Relaxed surfaces of Sr3Y3LiSn5O18 (P21/m)

Miller indices refer to the conventional cell with roughly a = 7.5 Å, b = 9.5 Å, c = 10.4 Å, beta = 90.3°. A slab's termination, or an adsorbate's site, needn't be the most stable one. Unless it was free, the lattice is the bulk crystal's, which may come from another functional.

A (10-1) slab (4 Li, 72 O, 20 Sn, 12 Sr and 12 Y atoms), relaxed in r2SCAN:
120
Lattice="9.5607 0 0 0 12.8188 0 0 0 26.7405" pbc="T T F"
O 0.75 9.314 7.773
O 4.031 9.314 7.773
O 7.171 9.324 7.781
O 2.39 6.651 7.884
O 5.664 6.561 7.968
O 8.677 6.561 7.968
O 2.39 3.502 8.239
O 5.31 3.719 8.204
O 9.031 3.719 8.204
Sn 2.39 8.511 8.642
Sn 0.749 2.253 8.737
Sn 4.032 2.253 8.737
Y 7.171 5.163 8.733
Sn 5.611 8.44 8.72
Sn 8.73 8.44 8.72
O 5.419 0.781 8.794
O 8.922 0.781 8.794
O 2.39 0.87 8.805
Li 7.171 2.058 8.827
Y 0.787 5.497 8.774
Y 3.994 5.497 8.774
Sr 7.171 11.687 8.822
Sr 0.844 11.533 9.009
Sr 3.936 11.533 9.009
O 5.632 10.119 9.949
O 8.709 10.119 9.949
O 0.748 7.565 10.032
O 4.033 7.565 10.032
O 7.171 7.585 10.087
O 2.39 9.922 10.085
O 7.171 2.8 10.581
O 2.39 5.177 10.628
O 0.851 2.634 10.714
O 3.929 2.634 10.714
O 5.526 5.242 10.676
O 8.815 5.242 10.676
O 7.171 11.967 11.428
O 0.642 12.084 11.371
O 4.139 12.084 11.371
Sr 5.62 1.218 11.711
Sr 8.721 1.218 11.711
Sr 2.39 0.984 11.812
Sn 0.822 4.37 11.819
Sn 3.958 4.37 11.819
Sn 7.171 4.366 11.802
Y 2.39 7.953 11.776
Y 5.589 7.485 11.893
Y 8.752 7.485 11.893
Sn 5.53 10.699 11.896
Sn 8.811 10.699 11.896
Li 2.39 10.832 11.887
O 0.656 9.277 12.408
O 4.124 9.277 12.408
O 7.171 9.289 12.423
O 7.171 6.139 12.776
O 0.859 6.206 12.78
O 3.922 6.206 12.78
O 2.39 3.547 12.922
O 5.545 3.554 12.903
O 8.796 3.554 12.903
O 0.764 0.896 13.837
O 4.016 0.896 13.837
O 7.171 0.903 13.818
O 2.39 11.13 13.964
O 5.639 11.063 13.961
O 8.702 11.063 13.961
O 2.39 7.98 14.318
O 5.437 7.992 14.333
O 8.905 7.992 14.333
Sn 0.75 6.57 14.845
Sn 4.031 6.57 14.845
Y 0.808 9.784 14.848
Y 3.972 9.784 14.848
Sn 2.39 0.084 14.939
Sn 5.602 0.08 14.921
Sn 8.739 0.08 14.921
Sr 7.171 3.467 14.928
Li 7.171 6.437 14.853
Sr 0.84 3.233 15.03
Sr 3.941 3.233 15.03
Y 7.171 9.316 14.964
O 2.39 5.302 15.312
O 5.422 5.185 15.369
O 8.919 5.185 15.369
O 5.632 1.816 16.027
O 8.71 1.816 16.027
O 0.745 12.027 16.065
O 4.035 12.027 16.065
O 7.171 12.092 16.113
O 2.39 1.651 16.159
O 7.171 7.347 16.656
O 2.39 9.684 16.653
O 5.528 9.704 16.708
O 8.813 9.704 16.708
O 0.852 7.15 16.791
O 3.929 7.15 16.791
Sr 5.624 5.736 17.732
Sr 8.717 5.736 17.732
Li 2.39 2.392 17.913
O 7.171 3.581 17.935
O 0.639 3.67 17.947
O 4.141 3.67 17.947
Sr 2.39 5.582 17.919
Sn 5.529 2.197 18.003
Sn 8.812 2.197 18.003
Sn 0.831 8.829 18.02
Sn 3.95 8.829 18.02
Y 5.567 11.772 17.966
Y 8.774 11.772 17.966
Y 2.39 12.106 18.007
Sn 7.171 8.758 18.098
O 0.529 0.732 18.536
O 4.251 0.732 18.536
O 7.171 0.949 18.502
O 0.884 10.708 18.772
O 3.897 10.708 18.772
O 7.171 10.618 18.857
O 2.39 7.945 18.959
O 5.53 7.955 18.968
O 8.811 7.955 18.968

A (011) slab (4 Li, 72 O, 20 Sn, 12 Sr and 12 Y atoms), relaxed in r2SCAN:
120
Lattice="7.5732 0 0 0.0405 14.1063 0 0 0 28.5912" pbc="T T F"
O 2.043 0.967 7.671
O 1.961 7.689 7.74
Sr 1.897 10.215 7.875
Y 1.975 3.252 7.99
O 7.437 2.381 8.166
O 7.232 9.153 8.152
O 0.46 12.473 8.168
O 3.545 12.398 8.331
O 0.377 5.172 8.42
O 3.196 5.192 8.439
Sn 3.78 0.268 8.467
Sn 0.165 0.353 8.469
Sn 0.074 7.272 8.528
O 5.783 13.96 8.512
O 4.117 2.447 8.59
Sn 3.705 7.148 8.591
Sr 5.865 11.245 8.606
O 4.171 9.17 8.737
O 5.657 6.51 8.902
Y 6.119 3.825 9.159
O 1.902 3.1 10.151
Y 1.795 5.303 10.323
Sr 1.863 12.277 10.282
O 0.446 0.363 10.448
O 1.903 9.786 10.367
O 3.447 0.472 10.499
O 0.4 7.217 10.539
O 3.32 7.258 10.633
Sn 3.781 2.52 10.732
Sn 3.81 9.444 10.786
O 5.756 2.206 10.852
Li 7.531 9.611 10.86
Li 0.183 2.315 11.018
O 4.156 4.633 11.06
O 7.133 4.694 11.054
O 7.126 11.537 11.108
Sr 5.804 13.603 11.107
Y 5.705 6.487 11.229
O 4.232 11.436 11.176
O 5.606 8.712 11.396
Y 1.654 7.739 12.395
Sr 1.819 0.497 12.532
O 1.861 5.342 12.566
O 3.392 2.589 12.786
O 1.9 12.062 12.758
O 0.448 2.607 12.97
O 3.343 9.452 12.977
Sn 3.745 4.629 13.124
Sn 7.554 4.559 13.097
O 0.405 9.489 13.068
Sn 7.535 11.52 13.07
Sn 3.805 11.543 13.186
O 4.222 6.709 13.314
O 7.135 6.736 13.255
O 7.157 13.534 13.44
O 4.228 13.568 13.445
Sr 5.74 1.647 13.478
O 5.639 4.099 13.596
Y 5.703 8.618 13.616
O 5.671 10.87 13.843
O 1.861 7.424 14.748
O 1.854 0.088 14.995
Y 1.83 9.675 14.976
Sr 1.752 2.54 15.113
O 3.305 4.726 15.146
O 0.376 4.759 15.151
O 0.397 11.557 15.336
O 3.31 11.584 15.278
Sn 3.727 6.75 15.405
Sn 7.571 6.773 15.522
O 7.127 8.805 15.524
Sn 3.788 13.664 15.467
Sn 7.552 13.735 15.495
O 7.045 1.58 15.621
O 4.189 8.842 15.614
O 4.101 1.598 15.805
O 5.632 6.231 15.833
O 5.671 12.951 16.025
Sr 5.673 3.69 16.059
Y 5.878 10.554 16.196
O 1.926 9.581 17.195
O 3.3 6.858 17.415
Y 1.827 11.806 17.363
Sr 1.729 4.691 17.484
O 0.407 6.756 17.483
O 0.399 13.599 17.537
O 3.377 13.66 17.531
Li 7.309 1.872 17.574
O 1.736 1.981 17.739
Li 7.575 8.682 17.732
Sn 3.722 8.849 17.805
Sn 3.711 1.667 17.859
O 4.212 11.035 17.959
O 4.045 3.715 18.092
O 7.046 3.824 18.143
O 7.133 11.076 18.052
O 5.63 8.507 18.225
Sr 5.669 6.017 18.309
Y 5.738 12.99 18.268
O 5.59 1.087 18.44
Y 1.373 0.362 19.432
O 1.876 11.784 19.689
O 3.362 9.124 19.854
O 3.375 1.74 20.001
Sr 1.668 7.048 19.985
Sn 3.827 11.146 20
Sn 7.327 3.834 20.123
Sn 3.712 3.919 20.124
O 1.749 4.333 20.079
Sn 7.459 11.021 20.063
O 4.337 13.101 20.152
O 7.155 13.121 20.171
O 3.988 5.895 20.261
O 0.056 1.806 20.425
O 7.073 5.821 20.423
O 0.301 9.14 20.44
Y 5.517 0.935 20.601
Sr 5.636 8.079 20.716
O 5.449 3.22 20.92
O 5.572 10.604 20.851
